Relaxed structures from a DFT study of H at the coincidence interface of Rh(111) with bcc Ta(110)

They can include metastable forms and reference structures, such as a clean host or a free molecule. Learned potentials proposed many of the starting structures, and made any amorphous part.

A periodic cell (HRh84Ta40), relaxed in r2SCAN with the first 22 atoms held:
125
Lattice="-4.0309 6.9817 0 -6.7181 -6.9817 0 -1.6862 0.5122 24.852" pbc="T T T"
Ta -6.962 -2.056 20.617
Ta -7.423 0.761 20.642
Ta -2.049 0.761 20.642
Ta -5.618 4.926 20.617
Ta -9.33 -3.496 20.652
Ta -9.821 -0.754 20.651
Ta -4.446 -0.754 20.651
Ta -10.343 2.073 20.652
Ta -4.969 2.073 20.652
Ta -7.986 3.486 20.652
Rh -5.959 -2.443 22.842
Rh -4.616 4.539 22.842
Rh -7.479 -4.71 22.873
Rh -8.701 -2.368 22.888
Rh -7.414 -0.171 22.936
Rh -8.74 2.199 22.877
Rh -3.366 2.199 22.877
Rh -6.136 2.272 22.873
Rh -7.358 4.614 22.888
Rh -6.07 6.811 22.936
Rh -10.134 -0.016 22.974
Rh -4.759 -0.016 22.974
Rh -7.069 -6.048 0.291
Rh -8.382 -3.72 0.292
Rh -5.706 -3.694 0.268
Rh -9.745 -1.391 0.295
Rh -7.089 -1.359 0.31
Rh -4.37 -1.391 0.296
Rh -1.714 -1.359 0.309
Rh -5.725 0.933 0.292
Rh -8.426 0.982 0.312
Rh -3.052 0.982 0.312
Rh -7.038 3.262 0.293
Rh -4.362 3.287 0.268
Rh -7.059 -4.478 2.475
Rh -8.41 -2.154 2.481
Rh -5.724 -2.151 2.481
Rh -3.035 -2.154 2.482
Rh -9.758 0.175 2.479
Rh -7.072 0.181 2.482
Rh -4.383 0.175 2.48
Rh -1.697 0.181 2.481
Rh -8.407 2.514 2.479
Rh -5.715 2.504 2.476
Rh -3.032 2.514 2.478
Rh -4.381 4.83 2.48
Rh -5.723 -5.252 4.664
Rh -7.069 -2.927 4.67
Rh -4.378 -2.927 4.673
Rh -8.41 -0.598 4.669
Rh -5.723 -0.597 4.669
Rh -3.035 -0.597 4.669
Rh -7.065 1.731 4.667
Rh -4.38 1.731 4.666
Rh -1.692 1.731 4.667
Rh -5.724 4.054 4.671
Rh -3.038 4.054 4.672
Rh -4.381 6.383 4.67
Rh -5.727 -3.711 6.848
Rh -7.068 -6.025 6.857
Rh -8.42 -3.699 6.862
Rh -9.753 -1.374 6.855
Rh -7.064 -1.379 6.854
Rh -4.372 -1.371 6.856
Rh -8.412 0.954 6.856
Rh -5.724 0.956 6.858
Rh -3.036 0.956 6.858
Rh -7.074 3.281 6.863
Rh -4.384 3.27 6.861
Rh -5.718 5.604 6.856
Rh -7.116 -4.473 9.04
Rh -8.419 -2.126 9.047
Rh -5.707 -2.145 9.014
Rh -3.023 -2.126 9.048
Rh -9.769 0.179 9.041
Rh -7.05 0.161 9.034
Rh -4.389 0.195 9.047
Rh -1.675 0.163 9.035
Rh -4.364 4.8 9.03
Rh -8.402 2.481 9.062
Rh -5.749 2.524 9.051
Rh -3.054 2.499 9.076
H -5.712 -3.685 10.149
Rh -5.691 -0.652 11.231
Rh -4.354 6.312 11.222
Rh -8.414 -0.517 11.262
Rh -3.037 -0.522 11.26
Rh -7.108 1.672 11.324
Rh -1.755 1.679 11.321
Rh -2.964 4.026 11.326
Rh -5.728 4.095 11.323
Rh -4.286 -2.95 11.368
Rh -7.085 -2.868 11.358
Rh -9.875 1.723 11.387
Rh -4.481 1.76 11.363
Ta -7.811 -4.166 13.558
Ta -5.454 -2.739 13.575
Ta -8.367 -1.438 13.565
Ta -2.989 -1.432 13.566
Ta -11.338 0.079 13.552
Ta -5.969 0.083 13.559
Ta -8.829 1.382 13.598
Ta -3.459 1.381 13.587
Ta -6.468 2.826 13.553
Ta -4.11 4.235 13.553
Ta -6.333 -4.873 15.949
Ta -9.321 -3.471 15.925
Ta -6.897 -2.086 15.932
Ta -9.848 -0.682 15.917
Ta -4.474 -0.681 15.919
Ta -7.413 0.713 15.939
Ta -2.039 0.713 15.933
Ta -4.989 2.109 15.945
Ta -7.974 3.512 15.93
Ta -5.549 4.896 15.925
Ta -7.818 -4.185 18.283
Ta -5.429 -2.781 18.263
Ta -8.379 -1.386 18.274
Ta -3.004 -1.385 18.273
Ta -11.317 0.008 18.287
Ta -5.942 0.008 18.29
Ta -8.899 1.413 18.283
Ta -3.525 1.413 18.281
Ta -6.473 2.797 18.283
Ta -4.085 4.2 18.26

A periodic cell (HRh84Ta40), relaxed in r2SCAN with the first 22 atoms held:
125
Lattice="-4.0309 6.9817 0 -6.7181 -6.9817 0 -1.6862 0.5122 24.852" pbc="T T T"
Ta -6.962 -2.056 20.617
Ta -7.423 0.761 20.642
Ta -2.049 0.761 20.642
Ta -5.618 4.926 20.617
Ta -9.33 -3.496 20.652
Ta -9.821 -0.754 20.651
Ta -4.446 -0.754 20.651
Ta -10.343 2.073 20.652
Ta -4.969 2.073 20.652
Ta -7.986 3.486 20.652
Rh -5.959 -2.443 22.842
Rh -4.616 4.539 22.842
Rh -7.479 -4.71 22.873
Rh -8.701 -2.368 22.888
Rh -7.414 -0.171 22.936
Rh -8.74 2.199 22.877
Rh -3.366 2.199 22.877
Rh -6.136 2.272 22.873
Rh -7.358 4.614 22.888
Rh -6.07 6.811 22.936
Rh -10.134 -0.016 22.974
Rh -4.759 -0.016 22.974
Rh -7.068 -6.047 0.292
Rh -8.381 -3.718 0.292
Rh -5.705 -3.693 0.267
Rh -9.743 -1.388 0.296
Rh -7.088 -1.357 0.309
Rh -4.369 -1.389 0.296
Rh -1.713 -1.358 0.31
Rh -5.724 0.935 0.292
Rh -8.425 0.984 0.312
Rh -3.051 0.984 0.312
Rh -7.037 3.263 0.293
Rh -4.361 3.289 0.268
Rh -7.058 -4.474 2.475
Rh -8.408 -2.15 2.48
Rh -3.034 -2.151 2.482
Rh -5.723 -2.149 2.48
Rh -9.756 0.179 2.48
Rh -7.07 0.184 2.481
Rh -4.381 0.178 2.48
Rh -1.695 0.185 2.482
Rh -8.405 2.517 2.479
Rh -5.713 2.508 2.475
Rh -3.03 2.518 2.479
Rh -4.379 4.834 2.481
Rh -5.721 -5.247 4.665
Rh -7.067 -2.923 4.671
Rh -4.379 -2.922 4.672
Rh -8.408 -0.594 4.669
Rh -5.721 -0.594 4.668
Rh -3.033 -0.594 4.67
Rh -7.063 1.734 4.666
Rh -4.376 1.734 4.664
Rh -1.689 1.735 4.668
Rh -5.721 4.059 4.67
Rh -3.032 4.059 4.672
Rh -4.377 6.389 4.67
Rh -7.071 3.287 6.849
Rh -7.065 -6.018 6.858
Rh -8.415 -3.696 6.865
Rh -5.725 -3.704 6.86
Rh -9.746 -1.366 6.857
Rh -7.06 -1.374 6.855
Rh -4.374 -1.369 6.858
Rh -8.406 0.96 6.858
Rh -5.722 0.959 6.853
Rh -3.032 0.96 6.859
Rh -4.377 3.279 6.855
Rh -5.714 5.609 6.857
Rh -5.715 -2.164 9.029
Rh -3.029 -2.097 9.042
Rh -9.763 0.197 9.045
Rh -7.045 0.158 9.031
Rh -4.387 0.196 9.05
Rh -1.667 0.17 9.034
Rh -5.709 2.509 9.026
Rh -4.349 4.815 9.027
Rh -7.093 -4.45 9.053
Rh -8.405 -2.127 9.053
Rh -8.455 2.491 9.064
Rh -3.046 2.505 9.077
H -7.041 3.21 10.063
Rh -5.69 -0.652 11.227
Rh -4.344 6.327 11.22
Rh -7.072 -2.873 11.334
Rh -8.411 -0.511 11.259
Rh -3.029 -0.499 11.271
Rh -1.74 1.696 11.312
Rh -2.964 4.037 11.327
Rh -4.327 -2.928 11.36
Rh -7.116 1.675 11.352
Rh -9.865 1.758 11.366
Rh -4.473 1.765 11.372
Rh -5.718 4.118 11.359
Ta -11.353 0.076 13.55
Ta -7.819 -4.164 13.551
Ta -5.469 -2.742 13.576
Ta -8.374 -1.436 13.558
Ta -3.002 -1.442 13.567
Ta -5.977 0.08 13.56
Ta -8.843 1.385 13.589
Ta -3.465 1.377 13.591
Ta -6.467 2.818 13.571
Ta -4.111 4.234 13.561
Ta -6.34 -4.874 15.946
Ta -9.324 -3.474 15.925
Ta -6.904 -2.087 15.93
Ta -9.855 -0.683 15.915
Ta -4.481 -0.684 15.922
Ta -7.421 0.713 15.936
Ta -2.044 0.709 15.933
Ta -7.982 3.51 15.933
Ta -5.555 4.893 15.928
Ta -4.993 2.105 15.952
Ta -7.82 -4.186 18.282
Ta -5.432 -2.783 18.263
Ta -8.382 -1.386 18.273
Ta -3.006 -1.386 18.274
Ta -11.319 0.007 18.287
Ta -5.946 0.007 18.29
Ta -8.903 1.413 18.282
Ta -3.527 1.412 18.282
Ta -6.476 2.796 18.285
Ta -4.088 4.199 18.261

A periodic cell (HRh84Ta40), relaxed in r2SCAN with the first 22 atoms held:
125
Lattice="-4.0309 6.9817 0 -6.7181 -6.9817 0 -1.6862 0.5122 24.852" pbc="T T T"
Ta -6.962 -2.056 20.617
Ta -7.423 0.761 20.642
Ta -2.049 0.761 20.642
Ta -5.618 4.926 20.617
Ta -9.33 -3.496 20.652
Ta -9.821 -0.754 20.651
Ta -4.446 -0.754 20.651
Ta -10.343 2.073 20.652
Ta -4.969 2.073 20.652
Ta -7.986 3.486 20.652
Rh -5.959 -2.443 22.842
Rh -4.616 4.539 22.842
Rh -7.479 -4.71 22.873
Rh -8.701 -2.368 22.888
Rh -7.414 -0.171 22.936
Rh -8.74 2.199 22.877
Rh -3.366 2.199 22.877
Rh -6.136 2.272 22.873
Rh -7.358 4.614 22.888
Rh -6.07 6.811 22.936
Rh -10.134 -0.016 22.974
Rh -4.759 -0.016 22.974
Rh -7.071 -6.046 0.291
Rh -8.385 -3.717 0.292
Rh -5.708 -3.692 0.268
Rh -9.747 -1.387 0.295
Rh -7.091 -1.356 0.308
Rh -4.372 -1.387 0.297
Rh -1.716 -1.357 0.31
Rh -5.728 0.936 0.291
Rh -8.429 0.985 0.311
Rh -3.055 0.985 0.311
Rh -7.041 3.265 0.293
Rh -4.365 3.29 0.268
Rh -7.063 -4.472 2.474
Rh -8.414 -2.15 2.479
Rh -5.729 -2.146 2.481
Rh -3.039 -2.149 2.482
Rh -9.763 0.18 2.478
Rh -7.076 0.187 2.479
Rh -4.387 0.181 2.48
Rh -1.701 0.186 2.481
Rh -8.411 2.52 2.478
Rh -5.719 2.509 2.475
Rh -3.036 2.519 2.478
Rh -4.385 4.835 2.48
Rh -5.729 -5.245 4.662
Rh -7.074 -2.922 4.672
Rh -4.385 -2.921 4.672
Rh -8.418 -0.593 4.659
Rh -5.73 -0.591 4.667
Rh -3.041 -0.591 4.668
Rh -7.071 1.736 4.666
Rh -4.385 1.737 4.665
Rh -1.697 1.737 4.667
Rh -5.73 4.061 4.672
Rh -3.042 4.06 4.674
Rh -4.384 6.391 4.666
Rh -7.074 -1.367 6.85
Rh -7.077 -6.016 6.858
Rh -8.426 -3.693 6.865
Rh -5.736 -3.704 6.857
Rh -9.759 -1.363 6.857
Rh -4.385 -1.361 6.852
Rh -8.421 0.962 6.852
Rh -5.732 0.966 6.856
Rh -3.043 0.964 6.858
Rh -7.081 3.288 6.859
Rh -4.39 3.278 6.862
Rh -5.723 5.615 6.851
Rh -5.722 -2.164 9.014
Rh -8.418 -2.119 9.044
Rh -3.036 -2.113 9.028
Rh -9.778 0.207 9.045
Rh -7.063 0.178 9.024
Rh -4.403 0.21 9.043
Rh -1.685 0.175 9.031
Rh -4.373 4.815 9.028
Rh -7.105 -4.449 9.053
Rh -8.436 2.502 9.057
Rh -5.759 2.534 9.05
Rh -3.062 2.509 9.077
Rh -4.358 -2.921 11.189
Rh -5.719 -0.64 11.199
Rh -4.365 6.331 11.222
Rh -7.089 -2.868 11.329
Rh -8.427 -0.503 11.255
Rh -3.049 -0.493 11.261
Rh -7.129 1.689 11.321
Rh -1.751 1.694 11.311
Rh -2.976 4.043 11.309
Rh -5.736 4.109 11.31
Rh -9.865 1.774 11.385
Rh -4.498 1.773 11.382
H -7.781 3.921 12.817
Ta -4.093 4.226 13.547
Ta -7.816 -4.174 13.554
Ta -5.494 -2.755 13.562
Ta -8.366 -1.448 13.554
Ta -2.962 -1.443 13.565
Ta -5.946 0.036 13.554
Ta -11.321 0.075 13.554
Ta -8.813 1.363 13.593
Ta -3.447 1.363 13.588
Ta -6.382 2.756 13.578
Ta -6.327 -4.884 15.946
Ta -9.317 -3.483 15.929
Ta -6.898 -2.099 15.934
Ta -9.842 -0.692 15.917
Ta -4.461 -0.71 15.919
Ta -7.404 0.696 15.937
Ta -2.03 0.697 15.933
Ta -7.968 3.486 15.943
Ta -5.543 4.879 15.925
Ta -4.971 2.083 15.96
Ta -7.813 -4.191 18.282
Ta -5.424 -2.791 18.265
Ta -8.376 -1.393 18.272
Ta -3 -1.396 18.273
Ta -11.314 0.001 18.288
Ta -5.938 -0.002 18.29
Ta -8.897 1.407 18.283
Ta -3.52 1.405 18.283
Ta -6.47 2.789 18.287
Ta -4.083 4.194 18.262

A periodic cell (HRh84Ta40), relaxed in r2SCAN with the first 22 atoms held:
125
Lattice="-4.0309 6.9817 0 -6.7181 -6.9817 0 -1.6862 0.5122 24.852" pbc="T T T"
Ta -6.962 -2.056 20.617
Ta -7.423 0.761 20.642
Ta -2.049 0.761 20.642
Ta -5.618 4.926 20.617
Ta -9.33 -3.496 20.652
Ta -9.821 -0.754 20.651
Ta -4.446 -0.754 20.651
Ta -10.343 2.073 20.652
Ta -4.969 2.073 20.652
Ta -7.986 3.486 20.652
Rh -5.959 -2.443 22.842
Rh -4.616 4.539 22.842
Rh -7.479 -4.71 22.873
Rh -8.701 -2.368 22.888
Rh -7.414 -0.171 22.936
Rh -8.74 2.199 22.877
Rh -3.366 2.199 22.877
Rh -6.136 2.272 22.873
Rh -7.358 4.614 22.888
Rh -6.07 6.811 22.936
Rh -10.134 -0.016 22.974
Rh -4.759 -0.016 22.974
Rh -7.063 -6.046 0.292
Rh -8.377 -3.718 0.293
Rh -5.701 -3.692 0.268
Rh -9.74 -1.388 0.296
Rh -7.084 -1.357 0.31
Rh -4.365 -1.388 0.296
Rh -1.709 -1.356 0.31
Rh -5.72 0.935 0.292
Rh -8.421 0.985 0.313
Rh -3.047 0.984 0.312
Rh -7.033 3.264 0.292
Rh -4.357 3.29 0.267
Rh -7.05 -4.473 2.475
Rh -8.402 -2.149 2.482
Rh -5.716 -2.147 2.481
Rh -3.027 -2.149 2.481
Rh -9.749 0.18 2.481
Rh -7.063 0.186 2.482
Rh -4.375 0.18 2.48
Rh -1.689 0.186 2.482
Rh -8.398 2.519 2.479
Rh -5.707 2.509 2.474
Rh -3.024 2.519 2.478
Rh -4.372 4.835 2.481
Rh -5.711 -5.244 4.665
Rh -7.057 -2.92 4.672
Rh -4.368 -2.921 4.673
Rh -8.398 -0.593 4.669
Rh -5.712 -0.592 4.67
Rh -3.025 -0.593 4.669
Rh -7.053 1.736 4.667
Rh -4.369 1.737 4.666
Rh -1.68 1.738 4.666
Rh -5.714 4.059 4.67
Rh -3.025 4.061 4.672
Rh -4.368 6.389 4.669
Rh -7.054 -6.016 6.846
Rh -8.407 -3.694 6.861
Rh -5.712 -3.702 6.859
Rh -9.738 -1.365 6.858
Rh -7.049 -1.369 6.857
Rh -4.362 -1.363 6.858
Rh -8.396 0.965 6.857
Rh -5.71 0.964 6.857
Rh -3.022 0.965 6.856
Rh -7.06 3.288 6.862
Rh -4.371 3.278 6.859
Rh -5.703 5.609 6.855
Rh -7.075 -4.417 9.039
Rh -5.689 -2.164 9.03
Rh -3.018 -2.123 9.049
Rh -9.721 0.189 9.038
Rh -7.03 0.176 9.03
Rh -4.374 0.208 9.044
Rh -1.686 0.157 9.02
Rh -4.35 4.804 9.03
Rh -8.395 -2.12 9.053
Rh -8.4 2.516 9.07
Rh -5.735 2.531 9.052
Rh -3.047 2.515 9.073
H -7.084 -6.004 10.097
Rh -5.67 -0.647 11.215
Rh -9.667 -2.942 11.324
Rh -7.064 -2.86 11.339
Rh -4.292 -2.935 11.318
Rh -8.374 -0.508 11.272
Rh -3.028 -0.514 11.266
Rh -7.106 1.697 11.312
Rh -1.748 1.697 11.343
Rh -5.719 4.107 11.327
Rh -4.321 6.304 11.266
Rh -9.822 1.803 11.397
Rh -4.469 1.77 11.366
Ta -5.45 -2.766 13.55
Ta -5.978 0.061 13.548
Ta -6.466 2.806 13.548
Ta -7.814 -4.169 13.564
Ta -8.374 -1.452 13.565
Ta -2.995 -1.447 13.559
Ta -11.351 0.069 13.576
Ta -8.833 1.361 13.607
Ta -3.467 1.37 13.594
Ta -4.112 4.224 13.554
Ta -9.325 -3.48 15.929
Ta -6.896 -2.099 15.925
Ta -9.852 -0.693 15.926
Ta -4.479 -0.693 15.914
Ta -7.412 0.7 15.936
Ta -2.047 0.703 15.94
Ta -4.994 2.099 15.945
Ta -7.978 3.498 15.92
Ta -5.554 4.886 15.925
Ta -6.338 -4.884 15.953
Ta -7.819 -4.189 18.285
Ta -5.43 -2.788 18.26
Ta -8.38 -1.392 18.274
Ta -3.007 -1.392 18.272
Ta -11.32 0.003 18.291
Ta -5.944 0.002 18.287
Ta -8.9 1.408 18.283
Ta -3.528 1.408 18.282
Ta -6.475 2.792 18.28
Ta -4.088 4.195 18.262

A periodic cell (HRh83Ta40), relaxed in r2SCAN with the first 22 atoms held:
124
Lattice="-4.0309 6.9817 0 -6.7181 -6.9817 0 -1.6862 0.5122 24.852" pbc="T T T"
Ta -6.962 -2.056 20.617
Ta -7.423 0.761 20.642
Ta -2.049 0.761 20.642
Ta -5.618 4.926 20.617
Ta -9.33 -3.496 20.652
Ta -9.821 -0.754 20.651
Ta -4.446 -0.754 20.651
Ta -10.343 2.073 20.652
Ta -4.969 2.073 20.652
Ta -7.986 3.486 20.652
Rh -5.959 -2.443 22.842
Rh -4.616 4.539 22.842
Rh -7.479 -4.71 22.873
Rh -8.701 -2.368 22.888
Rh -7.414 -0.171 22.936
Rh -8.74 2.199 22.877
Rh -3.366 2.199 22.877
Rh -6.136 2.272 22.873
Rh -7.358 4.614 22.888
Rh -6.07 6.811 22.936
Rh -10.134 -0.016 22.974
Rh -4.759 -0.016 22.974
Rh -7.072 -6.077 0.3
Rh -8.386 -3.75 0.302
Rh -5.709 -3.723 0.277
Rh -9.748 -1.421 0.301
Rh -7.091 -1.389 0.319
Rh -4.373 -1.419 0.301
Rh -1.718 -1.389 0.318
Rh -5.729 0.906 0.299
Rh -8.43 0.951 0.323
Rh -3.055 0.952 0.327
Rh -7.044 3.231 0.301
Rh -4.367 3.259 0.276
Rh -7.066 -4.528 2.493
Rh -8.416 -2.205 2.496
Rh -5.731 -2.202 2.492
Rh -3.041 -2.203 2.493
Rh -9.763 0.123 2.493
Rh -7.078 0.131 2.495
Rh -4.388 0.126 2.494
Rh -1.702 0.132 2.496
Rh -8.413 2.463 2.491
Rh -5.721 2.453 2.492
Rh -3.038 2.462 2.499
Rh -4.386 4.779 2.494
Rh -5.727 -5.322 4.681
Rh -7.074 -2.998 4.691
Rh -4.387 -2.997 4.686
Rh -8.417 -0.67 4.694
Rh -5.732 -0.668 4.68
Rh -3.042 -0.668 4.689
Rh -7.076 1.661 4.686
Rh -4.394 1.659 4.696
Rh -1.693 1.659 4.702
Rh -5.734 3.985 4.69
Rh -3.047 3.98 4.69
Rh -4.387 6.311 4.683
Rh -7.069 -6.123 6.883
Rh -8.427 -3.792 6.888
Rh -5.732 -3.803 6.88
Rh -9.757 -1.46 6.881
Rh -7.069 -1.466 6.878
Rh -4.384 -1.457 6.876
Rh -8.419 0.86 6.889
Rh -5.744 0.868 6.884
Rh -3.046 0.867 6.877
Rh -7.088 3.19 6.891
Rh -4.398 3.185 6.889
Rh -5.728 5.519 6.882
Rh -5.701 -2.28 9.031
Rh -4.362 4.713 9.037
Rh -7.1 -4.571 9.062
Rh -8.412 -2.223 9.066
Rh -3.048 -2.244 9.088
Rh -9.756 0.062 9.112
Rh -7.077 0.057 9.078
Rh -4.421 0.092 9.06
Rh -1.691 0.069 9.062
Rh -8.445 2.369 9.117
Rh -5.774 2.421 9.088
Rh -3.072 2.386 9.093
H -8.398 -1.893 10.973
Rh -3.084 -0.63 11.238
Rh -7.022 -3.028 11.275
Rh -5.733 -0.805 11.265
Rh -9.877 1.553 11.324
Rh -4.56 1.597 11.345
Rh -5.715 3.988 11.304
Rh -4.376 6.193 11.301
Rh -4.287 -3.157 11.402
Rh -1.733 1.572 11.355
Rh -2.976 3.904 11.35
Rh -7.234 1.34 11.456
Ta -8.342 -1.175 13.227
Ta -7.846 -3.949 13.533
Ta -6.412 2.915 13.535
Ta -5.435 -2.594 13.557
Ta -2.921 -1.345 13.569
Ta -11.294 0.245 13.552
Ta -5.905 0.189 13.576
Ta -3.422 1.49 13.559
Ta -8.836 1.597 13.589
Ta -4.062 4.38 13.552
Ta -9.789 -0.57 15.844
Ta -6.329 -4.751 15.915
Ta -9.299 -3.368 15.912
Ta -6.916 -1.953 15.856
Ta -4.44 -0.598 15.917
Ta -7.387 0.828 15.923
Ta -2.016 0.816 15.93
Ta -4.953 2.198 15.932
Ta -7.941 3.607 15.931
Ta -5.505 4.998 15.921
Ta -5.425 -2.73 18.25
Ta -4.066 4.253 18.25
Ta -7.809 -4.126 18.268
Ta -8.366 -1.323 18.253
Ta -2.986 -1.345 18.274
Ta -11.299 0.065 18.272
Ta -5.933 0.052 18.28
Ta -8.888 1.469 18.269
Ta -3.511 1.451 18.28
Ta -6.454 2.845 18.287

A periodic cell (HRh84Ta40), relaxed in r2SCAN with the first 22 atoms held:
125
Lattice="-4.0309 6.9817 0 -6.7181 -6.9817 0 -1.6862 0.5122 24.852" pbc="T T T"
Ta -6.962 -2.056 20.617
Ta -7.423 0.761 20.642
Ta -2.049 0.761 20.642
Ta -5.618 4.926 20.617
Ta -9.33 -3.496 20.652
Ta -9.821 -0.754 20.651
Ta -4.446 -0.754 20.651
Ta -10.343 2.073 20.652
Ta -4.969 2.073 20.652
Ta -7.986 3.486 20.652
Rh -5.959 -2.443 22.842
Rh -4.616 4.539 22.842
Rh -7.479 -4.71 22.873
Rh -8.701 -2.368 22.888
Rh -7.414 -0.171 22.936
Rh -8.74 2.199 22.877
Rh -3.366 2.199 22.877
Rh -6.136 2.272 22.873
Rh -7.358 4.614 22.888
Rh -6.07 6.811 22.936
Rh -10.134 -0.016 22.974
Rh -4.759 -0.016 22.974
Rh -7.065 -6.045 0.293
Rh -8.378 -3.716 0.292
Rh -5.702 -3.691 0.267
Rh -9.741 -1.387 0.297
Rh -7.086 -1.356 0.31
Rh -4.367 -1.387 0.296
Rh -1.711 -1.355 0.31
Rh -5.722 0.937 0.291
Rh -8.423 0.986 0.311
Rh -3.049 0.986 0.312
Rh -7.034 3.266 0.292
Rh -4.359 3.291 0.267
Rh -7.053 -4.471 2.476
Rh -8.404 -2.147 2.482
Rh -5.719 -2.145 2.481
Rh -3.03 -2.148 2.482
Rh -9.752 0.182 2.481
Rh -7.066 0.187 2.48
Rh -4.378 0.181 2.479
Rh -1.692 0.188 2.482
Rh -8.402 2.521 2.477
Rh -5.71 2.511 2.474
Rh -3.027 2.521 2.478
Rh -4.375 4.837 2.481
Rh -5.715 -5.242 4.666
Rh -7.061 -2.92 4.672
Rh -4.372 -2.92 4.674
Rh -8.401 -0.589 4.669
Rh -5.717 -0.591 4.667
Rh -3.029 -0.591 4.669
Rh -7.056 1.74 4.662
Rh -4.373 1.738 4.662
Rh -1.684 1.739 4.667
Rh -5.717 4.062 4.671
Rh -3.028 4.062 4.674
Rh -4.372 6.392 4.669
Rh -7.057 -6.013 6.856
Rh -8.409 -3.69 6.866
Rh -5.718 -3.701 6.862
Rh -9.738 -1.361 6.857
Rh -7.053 -1.368 6.858
Rh -4.369 -1.362 6.857
Rh -8.397 0.966 6.855
Rh -5.715 0.965 6.856
Rh -3.027 0.967 6.854
Rh -7.065 3.289 6.863
Rh -4.374 3.278 6.857
Rh -5.71 5.613 6.853
Rh -5.698 -2.165 9.03
Rh -3.027 -2.118 9.043
Rh -9.75 0.212 9.037
Rh -7.034 0.177 9.032
Rh -4.38 0.207 9.043
Rh -1.667 0.18 9.014
Rh -5.739 2.536 9.046
Rh -4.351 4.813 9.015
Rh -7.083 -4.444 9.051
Rh -8.397 -2.115 9.052
Rh -8.416 2.512 9.073
Rh -3.042 2.51 9.073
Rh -5.673 -0.653 11.222
Rh -4.316 6.354 11.158
Rh -9.663 -2.948 11.322
Rh -7.065 -2.867 11.327
Rh -4.307 -2.941 11.332
Rh -8.39 -0.501 11.265
Rh -3.03 -0.496 11.252
Rh -7.103 1.699 11.311
Rh -1.73 1.698 11.31
Rh -5.731 4.08 11.287
Rh -9.847 1.773 11.365
Rh -4.469 1.771 11.366
H -5.297 5.481 12.468
Ta -7.824 -4.167 13.55
Ta -5.471 -2.756 13.556
Ta -8.377 -1.445 13.56
Ta -3.027 -1.446 13.573
Ta -11.341 0.087 13.557
Ta -5.986 0.073 13.55
Ta -8.836 1.378 13.587
Ta -3.466 1.365 13.591
Ta -6.475 2.812 13.558
Ta -4.102 4.208 13.568
Ta -6.341 -4.88 15.945
Ta -9.323 -3.483 15.93
Ta -6.905 -2.093 15.927
Ta -9.86 -0.689 15.918
Ta -4.489 -0.689 15.924
Ta -7.424 0.704 15.936
Ta -2.043 0.701 15.937
Ta -4.998 2.099 15.948
Ta -7.985 3.504 15.925
Ta -5.56 4.881 15.939
Ta -7.821 -4.189 18.284
Ta -5.433 -2.786 18.261
Ta -8.383 -1.39 18.273
Ta -3.008 -1.391 18.275
Ta -11.32 0.004 18.289
Ta -5.947 0.004 18.289
Ta -8.903 1.409 18.282
Ta -3.529 1.408 18.281
Ta -6.477 2.793 18.284
Ta -4.089 4.196 18.263
